Relaxed structures from a DFT study of a vacancy of S beside a vacancy of S in the same plane in free-standing monolayer 1T-HfS2

They can include metastable forms and reference structures, such as a clean host or a free molecule. Learned potentials proposed many of the starting structures, and made any amorphous part.

A slab (Hf36S70, charge +2, net moment 2 μB), relaxed in r2SCAN+rVV10:
106
Lattice="21.7999 0 0 -10.8999 18.8793 0 0 0 19" pbc="T T F"
S 19.994 0.782 7.712
S 17.941 4.339 7.713
S 16.285 1.012 7.953
S 14.406 4.252 8.047
S 16.179 7.479 8.008
S 7.252 16.643 8.046
S 10.933 16.565 8.007
S 12.657 1.053 8.117
S 3.607 16.728 8.117
S 9.049 1.07 8.225
S 10.848 4.234 8.214
S 12.661 7.384 8.224
S -3.613 10.469 8.226
S 14.504 10.506 8.243
S -5.459 13.63 8.242
S -1.812 13.617 8.221
S 1.818 13.594 8.225
S 5.457 13.571 8.214
S 9.092 13.565 8.223
S 12.717 13.6 8.242
S -7.273 16.809 8.225
S -3.646 16.794 8.221
S -0.026 16.766 8.179
S 5.429 1.109 8.276
S 7.264 4.234 8.305
S 3.696 4.286 8.343
S 1.926 7.35 8.343
S 9.078 7.363 8.301
S 0.041 10.44 8.277
S 3.665 10.467 8.305
S 7.282 10.473 8.301
S 10.89 10.483 8.289
S 1.728 1.274 8.376
S -1.666 7.153 8.376
S 5.496 7.368 8.363
Hf 19.533 2.887 8.713
Hf 17.887 6.434 9.238
Hf 10.882 18.567 9.237
Hf 16.183 3.134 9.344
Hf 7.172 18.741 9.343
S -0.332 4.003 9.545
Hf 3.585 18.851 9.482
Hf 12.661 3.128 9.57
Hf 14.409 6.298 9.604
Hf 9.025 15.623 9.603
Hf 1.794 15.726 9.611
Hf 5.406 15.693 9.57
Hf -0.017 18.863 9.611
Hf 9.116 3.14 9.695
Hf 10.876 6.301 9.715
Hf -1.818 9.446 9.664
Hf 12.696 9.449 9.725
Hf -5.492 9.515 9.676
Hf -7.268 12.585 9.691
Hf -3.619 12.599 9.651
Hf -0.003 12.594 9.67
Hf 3.644 12.618 9.695
Hf 7.261 12.561 9.715
Hf 10.898 12.563 9.725
Hf -9.039 15.658 9.675
Hf -5.432 15.738 9.651
Hf -1.814 15.734 9.654
Hf -7.261 18.875 9.663
Hf -3.628 18.873 9.67
Hf 5.589 3.154 9.781
Hf 2.131 3.285 9.81
Hf 7.331 6.318 9.795
Hf 0.276 6.495 9.809
Hf 9.101 9.45 9.772
Hf 5.504 9.482 9.795
Hf 1.893 9.556 9.781
Hf 3.808 6.394 9.898
S 18.304 2.177 10.606
S 16.451 5.209 10.813
S 9.103 17.936 10.812
S 14.596 2.095 10.916
S -9.24 17.869 10.95
S 5.479 17.886 10.916
S -3.678 8.236 10.951
S 1.849 17.849 11.01
S 10.942 2.073 11.083
S 12.758 5.199 11.079
S 14.551 8.342 11.083
S -5.436 11.53 11.122
S -1.826 11.499 11.102
S -7.267 14.7 11.122
S -3.637 14.682 11.098
S 0 14.691 11.089
S 3.633 14.732 11.083
S 7.248 14.742 11.079
S 10.867 14.724 11.082
S -5.488 17.842 11.102
S -1.811 17.827 11.089
S 3.652 2.084 11.229
S 7.311 2.061 11.176
S 9.134 5.215 11.181
S -0.002 8.414 11.229
S 7.3 8.41 11.23
S 10.925 8.378 11.181
S 12.729 11.544 11.152
S 1.807 11.594 11.177
S 5.45 11.596 11.181
S 9.085 11.565 11.181
S 5.537 5.233 11.266
S 1.948 5.32 11.288
S 3.668 8.471 11.266

A slab (Hf36S70, charge +2), relaxed in r2SCAN+rVV10:
106
Lattice="21.7999 0 0 -10.8999 18.8793 0 0 0 19" pbc="T T F"
S 19.997 0.781 7.709
S 17.94 4.342 7.708
S 16.283 1.011 7.939
S 14.412 4.253 8.033
S 16.182 7.481 8.003
S 7.255 16.649 8.033
S 10.936 16.567 8.003
S 12.659 1.053 8.113
S 3.607 16.73 8.113
S 9.049 1.07 8.22
S 10.85 4.235 8.214
S 12.665 7.382 8.216
S -3.609 10.467 8.214
S 14.507 10.507 8.239
S -5.458 13.631 8.237
S -1.811 13.62 8.219
S 1.818 13.596 8.22
S 5.459 13.572 8.214
S 9.091 13.571 8.216
S 12.719 13.604 8.24
S -7.274 16.814 8.214
S -3.644 16.795 8.219
S -0.024 16.768 8.169
S 5.429 1.109 8.278
S 7.259 4.233 8.293
S 9.081 7.365 8.302
S 0.041 10.441 8.278
S 3.662 10.464 8.293
S 7.285 10.476 8.302
S 10.891 10.484 8.277
S 1.727 1.28 8.374
S 3.695 4.287 8.353
S -1.662 7.15 8.372
S 1.927 7.35 8.353
S 5.492 7.367 8.358
Hf 19.537 2.89 8.7
Hf 17.892 6.435 9.229
Hf 10.884 18.57 9.229
Hf 16.196 3.135 9.333
Hf 7.18 18.753 9.332
Hf 3.596 18.858 9.478
Hf 12.671 3.123 9.557
S -0.341 3.999 9.578
Hf 14.416 6.298 9.6
Hf -3.616 12.602 9.647
Hf 9.028 15.63 9.599
Hf -5.428 15.74 9.648
Hf 1.796 15.733 9.609
Hf 5.406 15.706 9.558
Hf -0.011 18.862 9.609
Hf 9.122 3.135 9.689
Hf 10.88 6.299 9.707
Hf -1.819 9.446 9.661
Hf -5.485 9.518 9.671
Hf 12.704 9.453 9.717
Hf -7.263 12.588 9.684
Hf -0.004 12.599 9.667
Hf 3.642 12.626 9.689
Hf 7.262 12.567 9.707
Hf 10.905 12.569 9.717
Hf -9.033 15.664 9.671
Hf -1.81 15.737 9.652
Hf -7.262 18.874 9.662
Hf -3.625 18.87 9.667
Hf 5.59 3.151 9.777
Hf 2.127 3.28 9.815
Hf 7.333 6.318 9.79
Hf 0.27 6.496 9.814
Hf 5.504 9.486 9.79
Hf 9.105 9.453 9.767
Hf 1.89 9.56 9.777
Hf 3.804 6.392 9.898
S 18.315 2.184 10.604
S 16.456 5.214 10.809
S 9.109 17.937 10.809
S 14.599 2.096 10.904
S -3.678 8.236 10.947
S -9.24 17.87 10.947
S 5.481 17.889 10.903
S 1.853 17.852 11.007
S 10.947 2.08 11.085
S 12.76 5.201 11.065
S 14.556 8.344 11.081
S -5.434 11.533 11.114
S -1.823 11.501 11.098
S 12.732 11.547 11.146
S -7.263 14.7 11.114
S -3.635 14.683 11.102
S 0.003 14.691 11.084
S 3.641 14.735 11.086
S 7.25 14.744 11.065
S 10.87 14.728 11.081
S -5.485 17.844 11.098
S -1.809 17.83 11.084
S 3.652 2.089 11.239
S 7.315 2.062 11.166
S 9.14 5.22 11.175
S 0.001 8.412 11.239
S 7.303 8.412 11.229
S 10.929 8.38 11.167
S 1.81 11.598 11.166
S 5.457 11.599 11.175
S 9.088 11.569 11.167
S 5.542 5.237 11.256
S 1.959 5.327 11.292
S 3.672 8.476 11.257

A slab (Hf36S70, charge +2), relaxed in r2SCAN+rVV10:
106
Lattice="21.7999 0 0 -10.8999 18.8793 0 0 0 19" pbc="T T F"
S 17.876 4.276 7.76
S 20.009 1.032 7.989
S -1.815 7.423 8.006
S 10.898 16.558 8.02
S 16.313 1.044 8.146
S 1.79 1.084 8.116
S 0.059 4.101 8.053
S 3.822 4.303 8.082
S 16.241 7.398 8.103
S 5.487 1.077 8.227
S 14.446 4.22 8.199
S 1.863 7.351 8.153
S -3.669 10.518 8.187
S 0.034 10.514 8.198
S -5.467 13.628 8.245
S -1.809 13.65 8.245
S 7.259 16.741 8.189
S -7.263 16.752 8.192
S -3.619 16.789 8.247
S 9.094 1.075 8.303
S 12.698 1.065 8.275
S 7.301 4.228 8.326
S 10.881 4.221 8.327
S 5.482 7.36 8.324
S 12.664 7.357 8.305
S 3.654 10.482 8.298
S 10.873 10.471 8.342
S 14.489 10.486 8.261
S 1.831 13.641 8.28
S 5.456 13.617 8.301
S 9.07 13.581 8.286
S 12.699 13.585 8.262
S 0.008 16.79 8.282
S 3.629 16.773 8.253
S 9.075 7.349 8.373
S 7.27 10.473 8.35
Hf 19.681 3.339 8.932
Hf 10.895 18.601 9.195
Hf 2.079 3.291 9.29
Hf -3.681 6.374 9.318
Hf -0.019 6.297 9.363
Hf 18.196 0.022 9.5
Hf 16.255 3.16 9.547
Hf -1.822 9.453 9.545
Hf -5.463 9.465 9.649
Hf -7.266 18.873 9.57
Hf 5.542 3.134 9.723
Hf 12.692 3.149 9.724
Hf 14.519 6.306 9.666
Hf 3.663 6.367 9.71
Hf 1.791 9.454 9.663
Hf -3.623 12.59 9.659
Hf -0.009 12.59 9.685
Hf 3.623 12.596 9.729
Hf 14.54 12.567 9.699
Hf -9.037 15.664 9.666
Hf -5.434 15.731 9.655
Hf -1.81 15.73 9.707
Hf 1.814 15.734 9.721
Hf 5.44 15.75 9.686
Hf 9.033 15.665 9.665
Hf -3.624 18.862 9.687
Hf 0.007 18.872 9.724
Hf 3.642 18.875 9.654
Hf 9.108 3.147 9.77
Hf 7.282 6.306 9.818
Hf 10.902 6.304 9.803
Hf 9.085 9.438 9.819
Hf 12.71 9.436 9.761
Hf 5.449 9.46 9.778
Hf 7.249 12.569 9.765
Hf 10.898 12.565 9.763
S 18.39 2.313 10.756
S 1.677 5.143 10.904
S 16.501 5.258 10.924
S -3.597 8.273 10.941
S -9.209 17.897 10.907
S 9.192 17.943 10.895
S 3.514 2.141 10.962
S -0.067 8.237 10.966
S 5.542 17.911 11.047
S 14.611 2.123 11.084
S 14.582 8.375 11.123
S -5.43 11.515 11.111
S -1.826 11.481 11.07
S 1.782 11.501 11.13
S -7.268 14.701 11.117
S -3.649 14.679 11.111
S -0.004 14.673 11.141
S 3.649 14.704 11.15
S 7.276 14.733 11.149
S 10.896 14.732 11.107
S -1.831 17.828 11.145
S 1.854 17.847 11.137
S -5.514 17.851 11.074
S 7.246 2.076 11.174
S 10.922 2.091 11.185
S 5.385 5.224 11.158
S 9.085 5.233 11.232
S 12.776 5.242 11.165
S 3.567 8.372 11.157
S 7.241 8.397 11.24
S 10.919 8.396 11.235
S 12.736 11.549 11.178
S 5.427 11.55 11.202
S 9.078 11.562 11.218

A slab (Hf36S70), relaxed in r2SCAN+rVV10:
106
Lattice="21.7999 0 0 -10.8999 18.8793 0 0 0 19" pbc="T T F"
S 19.992 0.806 7.739
S 17.962 4.32 7.738
S 16.278 1.005 7.956
S 14.421 4.238 8.023
S 16.197 7.463 7.981
S 10.931 16.584 7.981
S 7.25 16.66 8.023
S 12.664 1.046 8.103
S 3.607 16.733 8.103
S 5.43 1.103 8.238
S 9.055 1.061 8.196
S 7.273 4.224 8.24
S 10.859 4.223 8.165
S 9.089 7.359 8.218
S 12.676 7.379 8.169
S 0.039 10.44 8.237
S -3.602 10.466 8.188
S 3.664 10.476 8.24
S 7.287 10.481 8.218
S 10.904 10.488 8.214
S 14.52 10.506 8.186
S -5.449 13.633 8.208
S -1.807 13.618 8.192
S 1.816 13.601 8.196
S 5.456 13.581 8.165
S 9.098 13.577 8.169
S 12.728 13.611 8.186
S -7.268 16.816 8.189
S -3.641 16.794 8.192
S -0.022 16.766 8.157
S 3.694 4.284 8.298
S 1.926 7.346 8.298
S 5.506 7.371 8.29
S 1.72 1.279 8.368
S -1.664 7.139 8.367
Hf 19.528 2.882 8.794
Hf 17.891 6.429 9.243
Hf 10.882 18.568 9.243
Hf 16.182 3.126 9.357
Hf 7.167 18.741 9.356
Hf 12.662 3.128 9.549
Hf 5.409 15.69 9.549
Hf 3.588 18.85 9.489
Hf 3.64 0.002 9.641
S -0.339 3.997 9.635
Hf 14.412 6.289 9.568
Hf -1.809 9.44 9.641
Hf -5.489 9.514 9.638
Hf -7.265 12.584 9.643
Hf -3.615 12.595 9.621
Hf 0.004 12.589 9.644
Hf 9.021 15.625 9.568
Hf -9.036 15.658 9.638
Hf -5.431 15.74 9.622
Hf -1.811 15.733 9.634
Hf 1.798 15.725 9.598
Hf -3.626 18.877 9.645
Hf -0.014 18.863 9.598
Hf 9.119 3.14 9.654
Hf 5.595 3.162 9.732
Hf 7.338 6.318 9.72
Hf 10.88 6.299 9.651
Hf 9.104 9.449 9.689
Hf 12.699 9.445 9.66
Hf 5.51 9.484 9.72
Hf 1.905 9.553 9.732
Hf 3.649 12.616 9.654
Hf 7.264 12.562 9.651
Hf 10.898 12.564 9.66
Hf 2.144 3.294 9.794
Hf 3.822 6.4 9.835
Hf 0.294 6.499 9.793
S 18.269 2.155 10.665
S 16.432 5.216 10.815
S 9.102 17.911 10.815
S 14.58 2.089 10.924
S -3.678 8.244 10.941
S -9.23 17.861 10.942
S 5.468 17.871 10.924
S 12.748 5.206 11.049
S 14.542 8.347 11.043
S 7.252 14.726 11.049
S 10.869 14.71 11.043
S 1.838 17.84 11.006
S 7.312 2.068 11.144
S 10.933 2.076 11.067
S 9.134 5.223 11.123
S 10.922 8.382 11.117
S -5.441 11.528 11.09
S -1.823 11.496 11.075
S 12.726 11.54 11.092
S 1.816 11.587 11.143
S 5.46 11.588 11.123
S 9.088 11.557 11.117
S -7.268 14.692 11.091
S -3.641 14.676 11.079
S -0.002 14.681 11.074
S 3.634 14.719 11.067
S -5.486 17.841 11.076
S -1.817 17.826 11.074
S 3.663 2.089 11.211
S 5.555 5.245 11.215
S 0.01 8.417 11.211
S 7.308 8.412 11.157
S 3.689 8.478 11.214
S 1.986 5.34 11.262

A slab (Hf36S70, net moment 2 μB), relaxed in r2SCAN+rVV10:
106
Lattice="21.7999 0 0 -10.8999 18.8793 0 0 0 19" pbc="T T F"
S 19.991 0.8 7.737
S 17.957 4.322 7.737
S 16.278 1.004 7.943
S 14.415 4.236 8.023
S 16.193 7.462 7.982
S 10.928 16.581 7.982
S 7.246 16.655 8.023
S 12.659 1.044 8.1
S 3.603 16.73 8.1
S 5.426 1.097 8.24
S 9.05 1.059 8.187
S 7.263 4.223 8.24
S 10.854 4.22 8.164
S 9.085 7.356 8.224
S 12.671 7.372 8.161
S 0.032 10.438 8.241
S -3.608 10.463 8.185
S 3.658 10.467 8.24
S 7.283 10.478 8.224
S 10.896 10.483 8.211
S 14.512 10.503 8.185
S -5.455 13.629 8.201
S -1.814 13.616 8.191
S 1.811 13.597 8.187
S 5.451 13.579 8.164
S 9.09 13.576 8.161
S 12.722 13.605 8.185
S -7.273 16.812 8.185
S -3.646 16.789 8.191
S -0.027 16.763 8.152
S 3.69 4.278 8.298
S 1.919 7.345 8.298
S 5.497 7.366 8.286
S 1.716 1.275 8.361
S -1.669 7.137 8.361
Hf 19.527 2.881 8.78
Hf 17.887 6.433 9.247
Hf 10.884 18.562 9.247
Hf 16.185 3.125 9.354
Hf 7.168 18.743 9.354
Hf 12.664 3.126 9.543
Hf 5.408 15.693 9.543
Hf 3.593 18.853 9.481
Hf 9.117 3.136 9.65
S -0.343 3.994 9.632
Hf 14.411 6.294 9.569
Hf -1.817 9.441 9.641
Hf -5.494 9.515 9.634
Hf -3.621 12.595 9.622
Hf 0.001 12.591 9.64
Hf 3.644 12.616 9.649
Hf 7.261 12.56 9.65
Hf 14.532 12.582 9.642
Hf 9.026 15.622 9.568
Hf -9.037 15.652 9.634
Hf -5.433 15.734 9.622
Hf -1.814 15.731 9.63
Hf 1.797 15.726 9.593
Hf -7.262 18.873 9.64
Hf -3.626 18.873 9.64
Hf -0.013 18.861 9.593
Hf 5.589 3.154 9.73
Hf 7.335 6.314 9.719
Hf 10.877 6.296 9.65
Hf 9.104 9.448 9.689
Hf 12.698 9.446 9.658
Hf 5.505 9.483 9.719
Hf 1.896 9.551 9.73
Hf 10.899 12.562 9.658
Hf 2.136 3.287 9.79
Hf 3.813 6.394 9.833
Hf 0.284 6.495 9.79
S 18.275 2.157 10.656
S 16.437 5.215 10.818
S 9.104 17.916 10.817
S 14.579 2.089 10.917
S -3.679 8.248 10.941
S -9.227 17.857 10.941
S 5.468 17.87 10.917
S 12.749 5.206 11.042
S 14.545 8.351 11.043
S 7.252 14.727 11.041
S 10.875 14.709 11.043
S 1.842 17.842 11.005
S 7.311 2.066 11.138
S 10.936 2.077 11.061
S 9.135 5.223 11.127
S 10.924 8.381 11.112
S -5.439 11.529 11.088
S -1.823 11.497 11.077
S 12.727 11.54 11.096
S 1.814 11.587 11.138
S 5.46 11.589 11.126
S 9.09 11.558 11.112
S -7.265 14.693 11.088
S -3.639 14.677 11.079
S -0.001 14.683 11.067
S 3.636 14.721 11.061
S -5.485 17.841 11.077
S -1.816 17.825 11.066
S 3.663 2.09 11.209
S 5.553 5.243 11.207
S 0.011 8.415 11.21
S 7.308 8.411 11.157
S 3.686 8.476 11.207
S 1.983 5.337 11.263

A slab (Hf36S70, net moment 4 μB), relaxed in r2SCAN+rVV10:
106
Lattice="21.7999 0 0 -10.8999 18.8793 0 0 0 19" pbc="T T F"
S 19.996 0.804 7.725
S 17.96 4.324 7.72
S 16.287 1.012 7.935
S 14.411 4.243 8.009
S 16.189 7.47 7.97
S 10.93 16.577 7.964
S 7.246 16.65 8.013
S 12.654 1.045 8.085
S 12.66 7.37 8.146
S 9.084 13.572 8.148
S 3.601 16.729 8.083
S -0.03 16.762 8.148
S 5.422 1.1 8.225
S 9.047 1.061 8.179
S 7.262 4.227 8.249
S 10.849 4.218 8.152
S 9.078 7.358 8.225
S 0.034 10.437 8.225
S -3.614 10.467 8.181
S 3.661 10.465 8.249
S 7.277 10.473 8.225
S 10.891 10.481 8.188
S 14.511 10.506 8.167
S -5.452 13.634 8.186
S -1.816 13.619 8.178
S 1.811 13.596 8.178
S 5.447 13.576 8.15
S 12.72 13.603 8.169
S -7.271 16.809 8.184
S -3.65 16.79 8.184
S 3.683 4.282 8.302
S 1.918 7.341 8.303
S 5.49 7.364 8.286
S 1.715 1.279 8.364
S -1.664 7.142 8.356
Hf 19.527 2.883 8.769
Hf 17.887 6.438 9.236
Hf 10.888 18.557 9.239
Hf 16.17 3.134 9.344
Hf 7.175 18.738 9.341
Hf 12.66 3.135 9.53
Hf 5.413 15.692 9.528
Hf 3.588 18.853 9.455
Hf 3.634 -0.001 9.634
Hf 9.11 3.142 9.646
S -0.337 3.999 9.598
Hf 10.882 6.301 9.64
Hf 14.417 6.308 9.554
Hf 12.698 9.447 9.637
Hf -1.82 9.45 9.629
Hf 16.292 9.509 9.622
Hf -3.622 12.592 9.61
Hf -0.005 12.585 9.628
Hf 3.643 12.611 9.643
Hf 7.263 12.561 9.638
Hf 10.902 12.555 9.641
Hf 14.531 12.582 9.624
Hf 9.039 15.62 9.553
Hf 12.754 15.649 9.619
Hf -5.44 15.739 9.615
Hf -1.822 15.731 9.619
Hf 1.792 15.723 9.581
Hf -3.636 18.877 9.633
Hf -0.024 18.862 9.579
Hf 5.583 3.149 9.732
Hf 7.332 6.319 9.727
Hf 9.106 9.447 9.684
Hf 1.89 9.549 9.73
Hf 5.507 9.475 9.727
Hf 2.133 3.294 9.793
Hf 3.819 6.397 9.845
Hf 0.285 6.491 9.792
S 18.262 2.157 10.632
S 16.439 5.211 10.799
S 9.101 17.918 10.805
S 14.577 2.091 10.903
S -3.674 8.253 10.926
S -9.222 17.857 10.932
S 5.469 17.869 10.898
S 10.938 2.076 11.041
S 12.748 5.207 11.028
S 14.541 8.354 11.039
S 3.635 14.725 11.04
S 7.254 14.73 11.028
S 10.873 14.705 11.03
S 1.845 17.845 10.985
S 7.313 2.068 11.136
S 9.137 5.223 11.128
S 10.928 8.382 11.101
S -5.443 11.533 11.073
S -1.825 11.501 11.074
S 12.726 11.541 11.079
S 1.813 11.593 11.132
S 5.461 11.592 11.122
S 9.09 11.563 11.1
S -7.272 14.69 11.078
S -3.639 14.679 11.061
S 0 14.686 11.053
S -5.488 17.837 11.074
S -1.815 17.827 11.059
S 3.671 2.091 11.198
S 5.552 5.234 11.212
S 0.009 8.424 11.195
S 7.314 8.417 11.16
S 3.68 8.481 11.214
S 1.973 5.337 11.28

A slab (Hf36S70), relaxed in r2SCAN+rVV10:
106
Lattice="21.7999 0 0 -10.8999 18.8793 0 0 0 19" pbc="T T F"
S 17.905 4.267 7.799
S -1.805 7.416 8.048
S 10.902 16.575 8.015
S 20.028 1.052 8.058
S 0.057 4.102 8.101
S 3.81 4.292 8.068
S 16.269 7.39 8.106
S 16.325 1.036 8.164
S 1.788 1.081 8.154
S 5.487 1.062 8.224
S 14.459 4.217 8.19
S 1.841 7.342 8.162
S -3.655 10.517 8.196
S 0.031 10.508 8.2
S 14.504 10.487 8.222
S -5.454 13.63 8.245
S -1.806 13.645 8.25
S 12.711 13.587 8.241
S -7.252 16.756 8.2
S -3.617 16.784 8.239
S 3.634 16.775 8.243
S 7.259 16.758 8.198
S 9.098 1.061 8.286
S 12.705 1.054 8.264
S 7.303 4.219 8.289
S 10.89 4.209 8.271
S 9.078 7.344 8.314
S 5.477 7.359 8.289
S 12.683 7.352 8.265
S 3.645 10.482 8.281
S 7.267 10.477 8.287
S 10.882 10.475 8.292
S 1.829 13.639 8.277
S 5.453 13.623 8.283
S 9.074 13.586 8.259
S 0.01 16.785 8.278
Hf 19.685 3.356 9.028
Hf 10.901 18.587 9.248
Hf 2.088 3.292 9.32
Hf -0.024 6.287 9.434
Hf -3.676 6.378 9.374
Hf 18.197 0.019 9.545
Hf 16.249 3.155 9.556
Hf -1.821 9.449 9.57
Hf 16.329 9.465 9.638
Hf -7.259 18.87 9.597
Hf 5.552 3.134 9.706
Hf 9.111 3.149 9.737
Hf 12.69 3.151 9.704
Hf 10.901 6.304 9.749
Hf 14.517 6.307 9.651
Hf 3.669 6.372 9.692
Hf 1.8 9.446 9.665
Hf 12.706 9.435 9.72
Hf 5.46 9.458 9.743
Hf -3.624 12.588 9.669
Hf -0.004 12.589 9.692
Hf 3.628 12.589 9.717
Hf 7.256 12.563 9.732
Hf 10.899 12.562 9.725
Hf 14.54 12.566 9.687
Hf -9.035 15.655 9.66
Hf -5.435 15.728 9.663
Hf -1.808 15.73 9.708
Hf 1.819 15.733 9.717
Hf 5.446 15.741 9.685
Hf 9.036 15.655 9.659
Hf -3.62 18.866 9.686
Hf 0.009 18.873 9.716
Hf 3.64 18.877 9.663
Hf 7.285 6.303 9.765
Hf 9.087 9.435 9.761
S 18.363 2.298 10.814
S 1.703 5.147 10.937
S 16.472 5.259 10.944
S -9.189 17.879 10.937
S 9.186 17.917 10.928
S 3.537 2.139 10.978
S -3.604 8.283 10.984
S -0.059 8.252 11.002
S 14.6 2.124 11.104
S 5.409 5.234 11.135
S 12.764 5.248 11.14
S 14.569 8.378 11.105
S -5.433 11.513 11.109
S -1.823 11.487 11.084
S 1.795 11.501 11.132
S 12.73 11.54 11.148
S -7.27 14.691 11.133
S -3.646 14.678 11.12
S 3.651 14.697 11.146
S 10.899 14.708 11.097
S -5.503 17.847 11.088
S -1.824 17.83 11.146
S 1.85 17.845 11.138
S 5.536 17.9 11.067
S 7.256 2.085 11.178
S 10.919 2.092 11.165
S 9.088 5.239 11.188
S 3.585 8.372 11.161
S 7.252 8.394 11.195
S 10.914 8.393 11.201
S 5.434 11.545 11.175
S 9.083 11.55 11.179
S 0.002 14.673 11.156
S 7.281 14.717 11.156

A slab (Hf36S70, charge +1, net moment 1 μB), relaxed in r2SCAN+rVV10:
106
Lattice="21.7999 0 0 -10.8999 18.8793 0 0 0 19" pbc="T T F"
S 19.996 0.795 7.723
S 17.954 4.33 7.723
S 16.278 1.006 7.941
S 14.417 4.244 8.024
S 16.191 7.471 7.991
S 10.934 16.577 7.991
S 7.253 16.653 8.024
S 12.66 1.049 8.104
S 3.606 16.73 8.104
S 9.051 1.065 8.205
S 10.853 4.228 8.186
S 12.67 7.38 8.189
S -3.606 10.465 8.199
S 10.897 10.485 8.242
S 14.514 10.506 8.211
S -5.454 13.631 8.219
S -1.809 13.617 8.203
S 1.816 13.596 8.205
S 5.457 13.575 8.186
S 9.094 13.574 8.189
S 12.723 13.607 8.211
S -7.272 16.814 8.199
S -3.643 16.794 8.203
S -0.024 16.766 8.159
S 5.429 1.105 8.257
S 7.265 4.227 8.265
S 3.693 4.284 8.325
S 1.925 7.347 8.325
S 5.499 7.368 8.322
S 9.085 7.361 8.257
S 0.04 10.439 8.257
S 3.662 10.469 8.265
S 7.285 10.478 8.257
S 1.724 1.279 8.369
S -1.663 7.144 8.369
Hf 19.534 2.885 8.75
Hf 17.892 6.431 9.236
Hf 10.884 18.57 9.237
Hf 16.189 3.128 9.34
Hf 7.172 18.746 9.339
Hf 12.666 3.125 9.55
Hf 5.407 15.697 9.549
Hf 3.592 18.854 9.479
Hf 3.638 -0.002 9.649
S -0.341 3.996 9.615
Hf 14.414 6.292 9.579
Hf -1.814 9.442 9.65
Hf -3.616 12.598 9.63
Hf 9.025 15.627 9.579
Hf -5.43 15.739 9.63
Hf -1.811 15.734 9.639
Hf 1.797 15.728 9.6
Hf -0.013 18.862 9.6
Hf 9.12 3.137 9.669
Hf 10.879 6.298 9.676
Hf 9.103 9.45 9.724
Hf 12.701 9.447 9.685
Hf -5.487 9.514 9.652
Hf -7.265 12.586 9.66
Hf 0 12.592 9.653
Hf 3.645 12.62 9.669
Hf 7.262 12.563 9.676
Hf 10.9 12.566 9.685
Hf -9.036 15.661 9.653
Hf -3.627 18.874 9.653
Hf 5.591 3.157 9.754
Hf 2.135 3.286 9.805
Hf 7.334 6.316 9.752
Hf 0.282 6.496 9.805
Hf 5.505 9.484 9.752
Hf 1.897 9.554 9.754
Hf 3.812 6.395 9.864
S 18.289 2.166 10.633
S 16.443 5.213 10.809
S 9.104 17.925 10.809
S 14.589 2.091 10.909
S -3.679 8.24 10.943
S -9.235 17.864 10.943
S 5.474 17.879 10.909
S 1.845 17.845 11.003
S 10.941 2.076 11.073
S 9.137 5.22 11.147
S 12.754 5.202 11.053
S 14.549 8.344 11.059
S 10.926 8.38 11.138
S -5.438 11.53 11.098
S -1.824 11.499 11.084
S 12.729 11.543 11.115
S 5.457 11.593 11.146
S 9.088 11.562 11.138
S -7.265 14.696 11.098
S -3.638 14.679 11.086
S 0 14.686 11.075
S 3.637 14.727 11.072
S 7.25 14.735 11.052
S 10.869 14.718 11.059
S -5.485 17.841 11.084
S -1.813 17.827 11.074
S 3.659 2.087 11.224
S 7.314 2.064 11.153
S 5.549 5.24 11.235
S 0.005 8.415 11.224
S 7.306 8.412 11.189
S 3.681 8.476 11.235
S 1.812 11.592 11.153
S 1.972 5.332 11.277

A slab (Hf36S70, charge +1, net moment 3 μB), relaxed in r2SCAN+rVV10:
106
Lattice="21.7999 0 0 -10.8999 18.8793 0 0 0 19" pbc="T T F"
S 19.993 0.794 7.726
S 17.951 4.33 7.726
S 16.286 1.012 7.95
S 14.411 4.245 8.037
S 16.187 7.47 7.991
S 7.249 16.65 8.038
S 10.93 16.577 7.991
S 12.659 1.049 8.106
S 3.605 16.731 8.106
S 9.051 1.065 8.198
S 10.852 4.226 8.179
S 12.667 7.378 8.181
S -3.611 10.469 8.2
S 10.892 10.484 8.239
S 14.507 10.506 8.202
S -5.456 13.631 8.212
S -1.813 13.618 8.199
S 1.815 13.598 8.198
S 5.453 13.578 8.179
S 9.089 13.574 8.182
S 12.719 13.603 8.202
S -7.272 16.811 8.2
S -3.646 16.792 8.199
S -0.026 16.766 8.165
S 5.426 1.103 8.252
S 7.264 4.231 8.268
S 3.692 4.282 8.313
S 1.921 7.349 8.313
S 5.495 7.367 8.315
S 9.081 7.36 8.252
S 0.036 10.44 8.252
S 3.663 10.467 8.269
S 7.282 10.477 8.252
S 1.721 1.277 8.366
S -1.667 7.145 8.367
Hf 19.532 2.885 8.75
Hf 17.886 6.438 9.247
Hf 10.885 18.564 9.247
Hf 16.181 3.132 9.353
Hf 7.169 18.74 9.353
Hf 3.587 18.853 9.479
Hf 12.661 3.132 9.554
S -0.332 4.003 9.578
Hf 14.411 6.302 9.58
Hf -1.819 9.448 9.645
Hf -5.497 9.518 9.645
Hf -3.622 12.599 9.63
Hf 0.001 12.595 9.648
Hf 9.03 15.622 9.581
Hf -9.038 15.652 9.645
Hf -5.433 15.736 9.63
Hf -1.814 15.734 9.635
Hf 1.796 15.726 9.598
Hf 5.409 15.691 9.554
Hf -7.26 18.872 9.645
Hf -3.625 18.876 9.647
Hf -0.015 18.865 9.598
Hf 9.116 3.142 9.666
Hf 5.59 3.155 9.748
Hf 7.335 6.319 9.747
Hf 10.877 6.301 9.673
Hf 12.696 9.45 9.68
Hf 5.507 9.485 9.748
Hf 9.105 9.452 9.718
Hf 1.894 9.556 9.748
Hf 3.645 12.616 9.666
Hf 7.263 12.562 9.674
Hf 10.899 12.563 9.68
Hf 14.531 12.585 9.658
Hf 2.136 3.288 9.797
Hf 0.283 6.498 9.797
Hf 3.811 6.395 9.859
S 18.287 2.166 10.629
S 16.444 5.214 10.816
S 9.105 17.927 10.816
S 14.586 2.095 10.918
S -3.677 8.25 10.942
S -9.227 17.863 10.942
S 5.475 17.877 10.918
S 1.846 17.847 11.007
S 10.939 2.076 11.063
S 9.137 5.222 11.147
S 12.755 5.207 11.055
S 10.927 8.383 11.137
S 14.548 8.353 11.054
S -5.436 11.532 11.098
S -1.824 11.5 11.084
S 12.729 11.544 11.115
S 5.458 11.594 11.147
S 9.091 11.564 11.137
S -7.264 14.698 11.098
S -3.637 14.681 11.078
S 0 14.689 11.072
S 3.634 14.728 11.063
S 7.254 14.735 11.055
S 10.875 14.715 11.054
S -5.486 17.843 11.084
S -1.812 17.827 11.072
S 3.665 2.088 11.209
S 7.313 2.066 11.153
S 5.548 5.241 11.228
S 0.008 8.422 11.21
S 7.307 8.414 11.181
S 3.68 8.477 11.228
S 1.812 11.592 11.153
S 1.967 5.331 11.274
